Relaxed point defects in TcGe2 (C2/m)

Each is one defect in a periodic cell, named by the atoms that it adds and removes. Nearby atoms may have rearranged, and its site needn't be the most stable one. Unless it was free, the lattice is the bulk crystal's, which may come from another functional.

Ga in place of one Tc atom (GaGe36Tc17), relaxed in r2SCAN:
54
Lattice="4.4987 -8.0936 0.0438 -3.4394 -6.4748 6.5472 -5.5581 -6.4748 -6.6348" pbc="T T T"
Ge -2.387 -12.822 -5.918
Tc -4.868 -9.743 -5.361
Ga -4.811 -6.526 -5.38
Ge -3.992 -14.571 -3.651
Ge -3.997 -11.335 -3.595
Ge 0.475 -12.822 -3.517
Ge -4.006 -8.246 -3.531
Ge -1.604 -11.29 -2.997
Ge -6.124 -9.72 -3.037
Ge -1.554 -8.065 -3.022
Ge -1.565 -4.899 -3.042
Ge -1.621 -14.565 -2.891
Tc -5.189 -14.573 -1.342
Tc -0.702 -12.939 -1.261
Tc -5.22 -11.329 -1.295
Tc -0.707 -9.691 -1.259
Tc -5.2 -8.095 -1.302
Tc -0.691 -6.478 -1.283
Tc -0.711 -3.275 -1.295
Ge -7.721 -11.227 -0.924
Ge -3.22 -16.155 -0.769
Ge -3.236 -12.956 -0.789
Ge -3.228 -9.716 -0.75
Ge 1.26 -11.326 -0.728
Ge 1.295 -8.081 -0.676
Ge -3.22 -6.468 -0.749
Ge 1.272 -4.88 -0.742
Ge -5.684 -12.967 0.626
Ge -5.799 -16.144 0.665
Ge -1.264 -14.564 0.747
Ge -1.264 -11.32 0.734
Ge 3.15 -9.853 0.692
Ge -5.775 -9.707 0.693
Ge -1.27 -8.071 0.716
Ge -1.289 -4.896 0.715
Tc -3.794 -17.753 1.226
Tc -3.787 -14.574 1.222
Tc -3.781 -11.339 1.214
Tc -3.799 -8.082 1.228
Tc 0.697 -12.96 1.279
Tc 0.692 -9.71 1.273
Tc 0.703 -6.459 1.278
Ge -2.93 -9.71 2.944
Ge -2.91 -16.157 2.991
Ge -2.886 -12.959 2.95
Ge 1.551 -11.335 2.999
Ge -2.895 -6.477 2.962
Ge -0.484 -12.976 3.619
Ge -0.528 -9.724 3.57
Ge -4.989 -8.074 3.562
Ge -0.504 -6.471 3.575
Tc 0.355 -11.304 5.317
Tc 0.447 -14.573 5.452
Ge -2.155 -8.22 5.68

Ga in place of one Ge atom (GaGe35Tc18), relaxed in r2SCAN:
54
Lattice="4.4987 -8.0936 0.0438 -3.4394 -6.4748 6.5472 -5.5581 -6.4748 -6.6348" pbc="T T T"
Ge -2.299 -12.957 -5.846
Tc -4.83 -9.713 -5.379
Tc -4.863 -6.477 -5.386
Ge -4.002 -14.568 -3.607
Ge 0.512 -12.962 -3.585
Ge -3.994 -11.331 -3.614
Ge -3.989 -8.083 -3.627
Ge -6.07 -9.713 -3.055
Ge -1.583 -14.564 -3.013
Ge -1.572 -11.335 -3.017
Ge -1.554 -8.09 -3.033
Ge -1.554 -4.857 -3.034
Tc -5.246 -14.579 -1.28
Tc -5.243 -11.32 -1.286
Tc -0.736 -9.711 -1.255
Tc -5.237 -8.087 -1.293
Tc -0.728 -6.474 -1.263
Tc -0.732 -3.241 -1.257
Tc -0.741 -12.948 -1.25
Ge -3.28 -16.206 -0.811
Ge -3.31 -12.95 -0.784
Ge -7.78 -11.341 -0.847
Ge 1.225 -11.324 -0.76
Ge -3.279 -9.696 -0.822
Ge 1.227 -8.09 -0.757
Ge -3.272 -6.467 -0.81
Ge 1.226 -4.856 -0.753
Ge -5.717 -16.174 0.719
Ge -5.714 -9.732 0.716
Ge -1.208 -14.567 0.769
Ga -5.722 -12.95 0.823
Ge -1.211 -11.328 0.764
Ge 3.26 -9.715 0.786
Ge -1.225 -8.088 0.753
Ge -1.225 -4.857 0.752
Tc -3.769 -17.815 1.207
Tc -3.73 -14.591 1.202
Tc 0.743 -12.946 1.247
Tc -3.73 -11.309 1.2
Tc -3.76 -8.089 1.199
Tc 0.73 -9.706 1.255
Tc 0.726 -6.475 1.258
Ge -2.911 -12.948 2.946
Ge -2.919 -16.201 2.968
Ge 1.573 -11.328 3.014
Ge -2.916 -9.701 2.966
Ge -2.921 -6.474 2.962
Ge -5.007 -8.097 3.524
Ge -0.507 -12.949 3.573
Ge -0.512 -9.713 3.586
Ge -0.514 -6.475 3.597
Tc 0.323 -14.573 5.324
Tc 0.324 -11.336 5.344
Ge -2.222 -8.094 5.79
